Relaxed crystal structures

RbSnIO6 (P6322), relaxed in r2SCAN:
{"group": "P6_322", "cell": {"a": 5.3, "c": 12.655}, "sites": [["Rb", "2a", 0, 0, 0], ["Sn", "2c", "1/3", "2/3", 0.25], ["I", "2d", "1/3", "2/3", 0.75], ["O", "12i", 0.0265, 0.3948, 0.8362]]}

Sn2(PO4)Cl (Ama2), relaxed in r2SCAN:
{"group": "Ama2", "cell": {"a": 13.359, "b": 8.906, "c": 4.806}, "sites": [["Sn", "8c", 0.111, 0.1967, 0], ["P", "4b", 0.25, 0.366, 0.4828], ["O", "4b", 0.25, 0.0404, 0.9783], ["O", "4b", 0.25, 0.3146, 0.1731], ["O", "8c", 0.1547, 0.3073, 0.6206], ["Cl", "4a", 0, 0, 0.5869]]}
